Relaxed structures: Fd-3m Si(110) on Pnma SrIn2O4(001)

3 cells of Si(110) on 2 of SrIn2O4(001), with [1-1-2] along [010]; the film is strained by +4.5% and −1.5% in the plane and −0.5% along its normal. The learned potential PET-MAD placed the film on the substrate, for up to three pairs of terminations. DFT then relaxed up to 6 Å on each side of the interface, with the rest of the substrate held and the rest of the film rigid, and the same atoms of each slab alone.

The interface (H6In32O64Si72Sr16), relaxed in r2SCAN+rVV10:
190
Lattice="6.5497 0 0 0 9.8291 0 0 0 60.48" pbc="T T F"
O 0.82 9.706 7.41
O 4.095 9.706 7.41
O 2.455 2.833 8.015
O 5.73 2.833 8.015
Sr 0.819 7.48 8.152
Sr 4.093 7.48 8.152
In 2.457 0.716 8.391
In 5.732 0.716 8.391
In 0.818 3.998 8.518
In 4.092 3.998 8.518
O 2.455 5.585 8.608
O 5.729 5.585 8.608
O 2.455 8.479 9.621
O 5.73 8.479 9.621
O 0.819 1.156 10.003
O 4.094 1.156 10.003
O 0.818 4.183 10.618
O 4.093 4.183 10.618
In 2.455 5.619 10.991
In 5.73 5.619 10.991
In 0.819 9.052 10.988
In 4.094 9.052 10.988
Sr 2.456 2.369 11.46
Sr 5.731 2.369 11.46
O 0.818 6.918 11.635
O 4.093 6.918 11.635
O 2.456 9.587 12.274
O 5.731 9.587 12.274
O 2.456 4.694 12.983
O 5.731 4.694 12.983
O 0.819 2.033 13.562
O 4.093 2.033 13.562
Sr 2.456 7.315 13.73
Sr 5.731 7.315 13.73
In 2.456 0.687 14.206
In 5.731 0.687 14.206
In 0.819 4.116 14.262
In 4.093 4.116 14.262
O 0.819 9.035 14.626
O 4.093 9.035 14.626
O 0.819 6.108 15.246
O 4.093 6.108 15.246
O 2.456 3.721 15.728
O 5.731 3.721 15.728
O 2.456 0.794 16.348
O 5.731 0.794 16.348
In 2.456 5.713 16.711
In 5.731 5.713 16.711
In 0.819 9.142 16.768
In 4.093 9.142 16.768
Sr 0.819 2.514 17.244
Sr 4.093 2.514 17.244
O 2.456 7.796 17.412
O 5.731 7.796 17.412
O 0.819 5.135 17.99
O 4.093 5.135 17.99
O 0.819 0.22 18.741
O 4.093 0.22 18.741
O 2.456 2.882 19.32
O 5.731 2.882 19.32
Sr 0.819 7.429 19.488
Sr 4.093 7.429 19.488
In 2.456 0.798 20.02
In 5.731 0.798 20.02
In 0.819 4.227 19.964
In 4.093 4.227 19.964
O 2.456 5.708 20.384
O 5.731 5.708 20.384
O 2.456 8.635 21.004
O 5.731 8.635 21.004
O 0.819 1.194 21.486
O 4.093 1.194 21.486
O 0.819 4.121 22.106
O 4.093 4.121 22.106
In 2.456 5.602 22.526
In 5.731 5.602 22.526
In 0.819 9.031 22.469
In 4.093 9.031 22.469
Sr 2.456 2.4 23.002
Sr 5.731 2.4 23.002
O 0.819 6.947 23.17
O 4.093 6.947 23.17
O 2.456 9.609 23.748
O 5.731 9.609 23.748
O 2.451 4.761 24.511
O 5.703 4.75 24.505
O 4.098 2.032 25.028
O 0.827 2.075 25.159
Sr 2.456 7.327 25.266
Sr 5.74 7.314 25.29
In 2.491 0.634 25.711
In 5.75 0.63 25.701
In 0.793 4.189 25.712
In 4.076 4.104 25.753
O 0.855 9.038 26.171
O 4.12 8.964 26.161
O 0.759 6.084 26.898
O 4.067 6.111 26.905
O 2.466 3.759 27.176
O 5.645 3.76 27.205
O 2.614 0.82 27.809
O 5.662 0.826 27.782
Sr 0.817 2.382 28.201
In 2.389 5.637 28.237
In 5.653 5.615 28.346
In 4.182 9.159 28.349
In 0.969 9.089 28.607
Sr 4.091 2.453 28.748
O 5.738 7.456 29.418
O 0.662 4.564 29.501
O 2.503 7.369 29.477
O 3.941 4.715 29.603
Si 0.831 1.302 30.939
Si 5.159 0.402 30.992
Si 1.059 3.859 31.001
Si 5.262 7.873 31.006
Si 3.05 7.141 31.076
Si 3.233 4.795 31.16
Si 1.914 0.589 32.89
Si 4.139 1.338 32.877
Si 4.297 3.743 32.923
Si 6.453 4.658 32.893
Si 6.368 7.044 32.887
Si 1.937 8.023 32.908
Si 5.25 0.528 34.791
Si 0.881 1.4 34.811
Si 0.951 3.8 34.805
Si 3.13 4.67 34.773
Si 3.083 7.097 34.769
Si 5.267 7.946 34.777
Si 2.001 0.54 36.696
Si 4.189 1.398 36.696
Si 4.184 3.817 36.696
Si 6.373 4.675 36.696
Si 6.367 7.093 36.696
Si 2.006 7.951 36.696
Si 5.276 0.54 38.607
Si 0.915 1.398 38.607
Si 0.909 3.817 38.607
Si 3.098 4.675 38.607
Si 3.093 7.093 38.607
Si 5.281 7.951 38.607
Si 2.001 0.54 40.519
Si 4.189 1.398 40.518
Si 4.184 3.817 40.519
Si 6.373 4.675 40.518
Si 6.367 7.093 40.519
Si 2.006 7.951 40.518
Si 5.276 0.54 42.43
Si 0.915 1.398 42.429
Si 0.909 3.817 42.43
Si 3.098 4.675 42.429
Si 3.093 7.093 42.43
Si 5.281 7.951 42.429
Si 2.001 0.54 44.341
Si 4.189 1.398 44.341
Si 4.184 3.817 44.341
Si 6.373 4.675 44.341
Si 6.367 7.093 44.341
Si 2.006 7.951 44.341
Si 5.276 0.54 46.252
Si 0.915 1.398 46.252
Si 0.909 3.817 46.252
Si 3.098 4.675 46.252
Si 3.093 7.093 46.252
Si 5.281 7.951 46.252
Si 2.002 0.54 48.156
Si 4.188 1.402 48.156
Si 4.186 3.816 48.156
Si 6.372 4.678 48.156
Si 6.369 7.092 48.156
Si 2.005 7.955 48.156
Si 5.28 0.541 50.058
Si 0.912 1.406 50.057
Si 0.913 3.818 50.058
Si 3.095 4.682 50.057
Si 3.097 7.094 50.058
Si 5.279 7.958 50.057
Si 2.008 0.526 51.938
Si 4.181 1.423 51.937
Si 4.191 3.803 51.938
Si 6.364 4.699 51.937
Si 6.374 7.079 51.938
Si 1.998 7.975 51.937
H 1.281 0.975 53.164
H 4.908 0.976 53.164
H 0.541 4.252 53.164
H 3.464 4.252 53.164
H 2.724 7.529 53.164
H 5.648 7.528 53.164

The strained slab of Fd-3m Si(110) alone (H6Si72), relaxed in r2SCAN+rVV10:
78
Lattice="6.5497 0 0 0 9.8291 0 0 0 35.84" pbc="T T F"
Si 1.081 1.404 6.745
Si 3.265 4.68 6.745
Si 5.447 7.956 6.745
Si 5.647 0.396 7.422
Si 1.281 3.672 7.422
Si 3.464 6.948 7.423
Si 1.973 0.541 8.772
Si 4.148 1.43 8.828
Si 4.157 3.817 8.772
Si 6.332 4.707 8.829
Si 6.34 7.093 8.772
Si 1.965 7.983 8.829
Si 5.285 0.525 10.722
Si 0.927 1.383 10.715
Si 0.919 3.801 10.723
Si 3.111 4.66 10.714
Si 3.103 7.078 10.723
Si 5.294 7.936 10.715
Si 2.006 0.531 12.635
Si 4.194 1.389 12.635
Si 4.189 3.807 12.635
Si 6.377 4.665 12.635
Si 6.372 7.084 12.635
Si 2.011 7.942 12.635
Si 5.28 0.531 14.546
Si 0.919 1.389 14.546
Si 0.914 3.807 14.546
Si 3.102 4.665 14.546
Si 3.097 7.084 14.546
Si 5.285 7.942 14.546
Si 2.006 0.531 16.458
Si 4.194 1.389 16.457
Si 4.189 3.807 16.458
Si 6.377 4.665 16.457
Si 6.372 7.084 16.458
Si 2.011 7.942 16.457
Si 5.28 0.531 18.369
Si 0.919 1.389 18.368
Si 0.914 3.807 18.369
Si 3.102 4.665 18.368
Si 3.097 7.084 18.369
Si 5.285 7.942 18.368
Si 2.006 0.531 20.28
Si 4.194 1.389 20.28
Si 4.189 3.807 20.28
Si 6.377 4.665 20.28
Si 6.372 7.084 20.28
Si 2.011 7.942 20.28
Si 5.28 0.531 22.192
Si 0.919 1.389 22.191
Si 0.914 3.807 22.192
Si 3.102 4.665 22.191
Si 3.097 7.084 22.192
Si 5.285 7.942 22.191
Si 2.007 0.53 24.095
Si 4.193 1.392 24.095
Si 4.19 3.807 24.095
Si 6.376 4.669 24.095
Si 6.373 7.083 24.095
Si 2.01 7.945 24.095
Si 5.284 0.532 25.997
Si 0.916 1.396 25.996
Si 0.918 3.808 25.997
Si 3.1 4.673 25.996
Si 3.101 7.085 25.997
Si 5.283 7.949 25.996
Si 2.012 0.517 27.877
Si 4.186 1.413 27.876
Si 4.196 3.793 27.877
Si 6.369 4.69 27.876
Si 6.379 7.07 27.877
Si 2.002 7.966 27.876
H 1.286 0.966 29.103
H 4.912 0.967 29.104
H 0.546 4.243 29.104
H 3.469 4.242 29.103
H 2.729 7.519 29.104
H 5.652 7.519 29.103
